Relaxed structures from a DFT study of TiF4 adsorbed on Si-terminated C54-TiSi2(111)

They can include metastable forms and reference structures, such as a clean host or a free molecule. Learned potentials proposed many of the starting structures, and made any amorphous part.

A slab (F4Si48Ti25), relaxed in rev-vdW-DF2 with the first 30 atoms held:
77
Lattice="11.8869 0 0 -3.2621 11.4608 0 0 0 25" pbc="T T F"
Si 0.07 2.651 6
Si 6.014 2.651 6
Si 2.945 6.471 6
Si 8.889 6.471 6
Si -0.123 10.292 6
Si 5.82 10.292 6
Si 3.042 1.896 6.934
Si 8.986 1.896 6.934
Si -0.026 5.716 6.934
Si 5.917 5.716 6.934
Si 2.849 9.536 6.934
Si 8.792 9.536 6.934
Ti 5.072 0.384 7.256
Ti 11.016 0.384 7.256
Ti 2.004 4.204 7.256
Ti 7.947 4.204 7.256
Ti -1.065 8.024 7.256
Ti 4.879 8.024 7.256
Ti -0.968 3.448 8.19
Ti 4.975 3.448 8.19
Ti 1.907 7.269 8.19
Ti 7.85 7.269 8.19
Ti -1.162 11.089 8.19
Ti 4.782 11.089 8.19
Si 1.062 1.936 8.512
Si 7.005 1.936 8.512
Si 3.937 5.757 8.512
Si 9.88 5.757 8.512
Si 0.868 9.577 8.512
Si 6.812 9.577 8.512
Si 3.998 1.211 9.458
Si 9.941 1.211 9.458
Si 0.929 5.031 9.458
Si 6.872 5.032 9.457
Si -2.139 8.852 9.458
Si 3.803 8.852 9.458
Si 2.92 3.452 9.735
Si 8.864 3.453 9.736
Si -0.148 7.273 9.735
Si 5.792 7.274 9.731
Si 2.727 11.094 9.735
Si 8.67 11.094 9.735
Si -0.049 2.702 10.539
Si 5.895 2.704 10.538
Si 2.825 6.523 10.537
Si 8.771 6.524 10.538
Si -0.242 10.344 10.539
Si 5.7 10.344 10.539
Ti 1.993 1.185 11.129
Ti 7.936 1.185 11.129
Ti -1.076 5.004 11.129
Ti 4.867 5.005 11.127
Ti 1.799 8.825 11.128
Ti 7.742 8.826 11.127
Ti 4.926 0.449 11.9
Ti 10.868 0.449 11.9
Ti 1.856 4.269 11.899
Ti 7.8 4.269 11.901
Ti -1.21 8.091 11.899
Ti 4.731 8.089 11.899
Si 6.691 6.575 12.242
Si 3.808 2.752 12.261
Si 9.752 2.751 12.262
Si 0.739 6.571 12.263
Si -2.329 10.392 12.262
Si 3.616 10.391 12.262
Si 0.199 2.607 12.898
Si 6.143 2.603 12.896
Si 3.074 6.424 12.896
Si 9.024 6.427 12.896
Si 0.006 10.247 12.898
Si 5.952 10.242 12.899
F 4.724 4.919 15.518
F 6.261 7.36 15.709
F 7.597 4.799 15.814
Ti 6.136 5.686 16.245
F 5.951 5.662 17.994

A slab (F4Si48Ti25), relaxed in rev-vdW-DF2 with the first 30 atoms held:
77
Lattice="11.8869 0 0 -3.2621 11.4608 0 0 0 25" pbc="T T F"
Si 0.07 2.651 6
Si 6.014 2.651 6
Si 2.945 6.471 6
Si 8.889 6.471 6
Si -0.123 10.292 6
Si 5.82 10.292 6
Si 3.042 1.896 6.934
Si 8.986 1.896 6.934
Si -0.026 5.716 6.934
Si 5.917 5.716 6.934
Si 2.849 9.536 6.934
Si 8.792 9.536 6.934
Ti 5.072 0.384 7.256
Ti 11.016 0.384 7.256
Ti 2.004 4.204 7.256
Ti 7.947 4.204 7.256
Ti -1.065 8.024 7.256
Ti 4.879 8.024 7.256
Ti -0.968 3.448 8.19
Ti 4.975 3.448 8.19
Ti 1.907 7.269 8.19
Ti 7.85 7.269 8.19
Ti -1.162 11.089 8.19
Ti 4.782 11.089 8.19
Si 1.062 1.936 8.512
Si 7.005 1.936 8.512
Si 3.937 5.757 8.512
Si 9.88 5.757 8.512
Si 0.868 9.577 8.512
Si 6.812 9.577 8.512
Si 3.998 1.21 9.459
Si 9.941 1.211 9.458
Si 0.929 5.031 9.459
Si 6.872 5.032 9.458
Si -2.139 8.851 9.458
Si 3.803 8.851 9.457
Si 2.921 3.452 9.735
Si 8.863 3.453 9.734
Si -0.148 7.273 9.736
Si 5.795 7.273 9.734
Si 2.727 11.092 9.735
Si 8.67 11.093 9.736
Si -0.051 2.702 10.536
Si 5.894 2.704 10.538
Si 2.826 6.523 10.538
Si 8.77 6.522 10.539
Si -0.242 10.343 10.539
Si 5.7 10.345 10.538
Ti 1.991 1.184 11.132
Ti 7.934 1.185 11.125
Ti -1.076 5.004 11.128
Ti 4.867 5.005 11.127
Ti 1.8 8.825 11.128
Ti 7.742 8.824 11.127
Ti 4.928 0.448 11.901
Ti 10.868 0.448 11.9
Ti 1.859 4.269 11.899
Ti 7.799 4.27 11.899
Ti -1.212 8.09 11.9
Ti 4.731 8.089 11.898
Si 3.812 2.751 12.26
Si 9.75 2.75 12.261
Si 0.739 6.572 12.261
Si 6.683 6.572 12.261
Si -2.329 10.39 12.26
Si 3.618 10.391 12.264
Si 0.197 2.612 12.893
Si 6.149 2.601 12.899
Si 3.075 6.426 12.898
Si 9.017 6.427 12.898
Si 0.005 10.25 12.899
Si 5.956 10.229 12.894
F 8.578 1.557 15.419
F 11.287 0.52 15.606
F 5.762 10.257 16.228
Ti 9.652 0.444 16.265
F 9.727 0.953 17.947

A slab (F4Si48Ti25), relaxed in rev-vdW-DF2 with the first 30 atoms held:
77
Lattice="11.8869 0 0 -3.2621 11.4608 0 0 0 25" pbc="T T F"
Si 0.07 2.651 6
Si 6.014 2.651 6
Si 2.945 6.471 6
Si 8.889 6.471 6
Si -0.123 10.292 6
Si 5.82 10.292 6
Si 3.042 1.896 6.934
Si 8.986 1.896 6.934
Si -0.026 5.716 6.934
Si 5.917 5.716 6.934
Si 2.849 9.536 6.934
Si 8.792 9.536 6.934
Ti 5.072 0.384 7.256
Ti 11.016 0.384 7.256
Ti 2.004 4.204 7.256
Ti 7.947 4.204 7.256
Ti -1.065 8.024 7.256
Ti 4.879 8.024 7.256
Ti -0.968 3.448 8.19
Ti 4.975 3.448 8.19
Ti 1.907 7.269 8.19
Ti 7.85 7.269 8.19
Ti -1.162 11.089 8.19
Ti 4.782 11.089 8.19
Si 1.062 1.936 8.512
Si 7.005 1.936 8.512
Si 3.937 5.757 8.512
Si 9.88 5.757 8.512
Si 0.868 9.577 8.512
Si 6.812 9.577 8.512
Si 3.997 1.211 9.458
Si 9.941 1.211 9.458
Si 0.928 5.032 9.458
Si 6.872 5.031 9.458
Si -2.14 8.853 9.458
Si 3.805 8.852 9.458
Si 2.92 3.453 9.736
Si 8.864 3.452 9.735
Si -0.151 7.274 9.731
Si 5.795 7.273 9.735
Si 2.726 11.094 9.735
Si 8.67 11.094 9.735
Si -0.049 2.704 10.538
Si 5.894 2.702 10.538
Si 2.827 6.524 10.538
Si 8.768 6.523 10.537
Si -0.243 10.344 10.539
Si 5.701 10.344 10.539
Ti 1.992 1.185 11.129
Ti 7.936 1.185 11.128
Ti -1.077 5.005 11.127
Ti 4.867 5.004 11.129
Ti 1.799 8.826 11.127
Ti 7.742 8.825 11.128
Ti 4.925 0.449 11.9
Ti 10.869 0.449 11.9
Ti 1.857 4.269 11.902
Ti 7.799 4.269 11.899
Ti -1.212 8.088 11.899
Ti 4.733 8.091 11.899
Si 0.747 6.574 12.242
Si 3.808 2.751 12.261
Si 9.752 2.752 12.261
Si 6.682 6.571 12.263
Si -2.328 10.391 12.262
Si 3.614 10.392 12.262
Si 0.2 2.602 12.896
Si 6.142 2.607 12.898
Si 3.08 6.427 12.897
Si 9.017 6.424 12.896
Si 0.008 10.242 12.899
Si 5.949 10.247 12.898
F -1.252 4.897 15.514
F 0.278 7.343 15.705
F 1.621 4.786 15.807
Ti 0.158 5.668 16.241
F -0.025 5.642 17.99

A slab (F4Si48Ti25), relaxed in rev-vdW-DF2 with the first 30 atoms held:
77
Lattice="11.8869 0 0 -3.2621 11.4608 0 0 0 25" pbc="T T F"
Si 0.07 2.651 6
Si 6.014 2.651 6
Si 2.945 6.471 6
Si 8.889 6.471 6
Si -0.123 10.292 6
Si 5.82 10.292 6
Si 3.042 1.896 6.934
Si 8.986 1.896 6.934
Si -0.026 5.716 6.934
Si 5.917 5.716 6.934
Si 2.849 9.536 6.934
Si 8.792 9.536 6.934
Ti 5.072 0.384 7.256
Ti 11.016 0.384 7.256
Ti 2.004 4.204 7.256
Ti 7.947 4.204 7.256
Ti -1.065 8.024 7.256
Ti 4.879 8.024 7.256
Ti -0.968 3.448 8.19
Ti 4.975 3.448 8.19
Ti 1.907 7.269 8.19
Ti 7.85 7.269 8.19
Ti -1.162 11.089 8.19
Ti 4.782 11.089 8.19
Si 1.062 1.936 8.512
Si 7.005 1.936 8.512
Si 3.937 5.757 8.512
Si 9.88 5.757 8.512
Si 0.868 9.577 8.512
Si 6.812 9.577 8.512
Si 3.998 1.211 9.458
Si 9.94 1.211 9.457
Si 0.929 5.032 9.458
Si 6.873 5.031 9.459
Si -2.14 8.852 9.458
Si 3.804 8.851 9.459
Si 2.92 3.452 9.736
Si 8.864 3.452 9.735
Si -0.149 7.273 9.734
Si 5.795 7.273 9.735
Si 2.727 11.093 9.735
Si 8.67 11.093 9.734
Si -0.049 2.705 10.538
Si 5.895 2.703 10.539
Si 2.824 6.522 10.536
Si 8.769 6.524 10.538
Si -0.242 10.343 10.538
Si 5.701 10.343 10.538
Ti 1.992 1.184 11.127
Ti 7.937 1.184 11.128
Ti -1.078 5.006 11.125
Ti 4.866 5.004 11.132
Ti 1.799 8.824 11.128
Ti 7.742 8.825 11.127
Ti 4.925 0.449 11.9
Ti 10.868 0.448 11.898
Ti 1.856 4.268 11.9
Ti 7.803 4.268 11.901
Ti -1.213 8.09 11.899
Ti 4.734 8.09 11.899
Si 3.808 2.75 12.261
Si 9.755 2.75 12.263
Si 0.738 6.571 12.261
Si 6.687 6.571 12.26
Si -2.329 10.392 12.261
Si 3.614 10.392 12.261
Si 0.207 2.588 12.893
Si 6.141 2.609 12.899
Si 3.072 6.432 12.893
Si 9.024 6.421 12.899
Si 0.005 10.247 12.898
Si 5.949 10.246 12.897
F -0.515 5.344 15.407
F 2.22 4.377 15.621
F -0.004 2.597 16.223
Ti 0.581 4.26 16.264
F 0.626 4.773 17.945

A slab (F4Si48Ti25), relaxed in rev-vdW-DF2 with the first 30 atoms held:
77
Lattice="11.8869 0 0 -3.2621 11.4608 0 0 0 25" pbc="T T F"
Si 0.07 2.651 6
Si 6.014 2.651 6
Si 2.945 6.471 6
Si 8.889 6.471 6
Si -0.123 10.292 6
Si 5.82 10.292 6
Si 3.042 1.896 6.934
Si 8.986 1.896 6.934
Si -0.026 5.716 6.934
Si 5.917 5.716 6.934
Si 2.849 9.536 6.934
Si 8.792 9.536 6.934
Ti 5.072 0.384 7.256
Ti 11.016 0.384 7.256
Ti 2.004 4.204 7.256
Ti 7.947 4.204 7.256
Ti -1.065 8.024 7.256
Ti 4.879 8.024 7.256
Ti -0.968 3.448 8.19
Ti 4.975 3.448 8.19
Ti 1.907 7.269 8.19
Ti 7.85 7.269 8.19
Ti -1.162 11.089 8.19
Ti 4.782 11.089 8.19
Si 1.062 1.936 8.512
Si 7.005 1.936 8.512
Si 3.937 5.757 8.512
Si 9.88 5.757 8.512
Si 0.868 9.577 8.512
Si 6.812 9.577 8.512
Si 3.997 1.211 9.458
Si 9.941 1.211 9.458
Si 0.928 5.032 9.458
Si 6.872 5.031 9.458
Si -2.14 8.852 9.458
Si 3.805 8.852 9.458
Si 2.92 3.453 9.736
Si 8.864 3.452 9.735
Si -0.151 7.274 9.731
Si 5.795 7.273 9.735
Si 2.726 11.094 9.735
Si 8.67 11.094 9.735
Si -0.049 2.704 10.538
Si 5.894 2.702 10.538
Si 2.827 6.524 10.538
Si 8.768 6.523 10.537
Si -0.244 10.344 10.539
Si 5.701 10.344 10.539
Ti 1.992 1.185 11.129
Ti 7.936 1.185 11.129
Ti -1.077 5.005 11.128
Ti 4.867 5.004 11.129
Ti 1.799 8.826 11.127
Ti 7.742 8.825 11.128
Ti 4.925 0.449 11.9
Ti 10.869 0.449 11.9
Ti 1.857 4.269 11.902
Ti 7.799 4.269 11.899
Ti -1.212 8.088 11.899
Ti 4.733 8.091 11.899
Si 0.747 6.574 12.242
Si 3.808 2.751 12.261
Si 9.752 2.752 12.261
Si 6.682 6.571 12.263
Si -2.328 10.391 12.263
Si 3.614 10.392 12.261
Si 0.2 2.603 12.897
Si 6.142 2.607 12.898
Si 3.08 6.427 12.897
Si 9.016 6.424 12.896
Si 0.008 10.242 12.899
Si 5.949 10.247 12.898
F -1.253 4.894 15.527
F 0.224 7.372 15.706
F 1.623 4.846 15.81
Ti 0.142 5.697 16.247
F -0.032 5.672 17.996
